Relaxed structures: CdCl2 on WSTe

In the stack, the two sheets are strained by up to about 3% to share a cell.

The stack (Cd3Cl6S4Te4W4), relaxed in r2SCAN+rVV10:
21
Lattice="6.6655 0 0 -3.3328 5.7725 0 0 0 23.937" pbc="T T F"
S 0 1.925 6.993
S 3.333 1.925 6.993
S -1.666 4.811 6.993
S 1.666 4.809 6.993
W -0.001 0.001 8.475
W 3.334 0.001 8.475
W -1.667 2.887 8.476
W 1.666 2.885 8.477
Te -0.004 1.924 10.38
Te 3.334 1.925 10.383
Te -1.665 4.815 10.374
Te 1.667 4.806 10.377
Cl 4.751 0.174 14.042
Cl 1.423 2.095 14.038
Cl -1.914 4.012 14.046
Cd 0.311 0.171 15.49
Cd 3.644 2.094 15.489
Cd 0.312 4.018 15.49
Cl 2.53 0.169 16.925
Cl -0.8 2.093 16.926
Cl 2.53 4.019 16.925
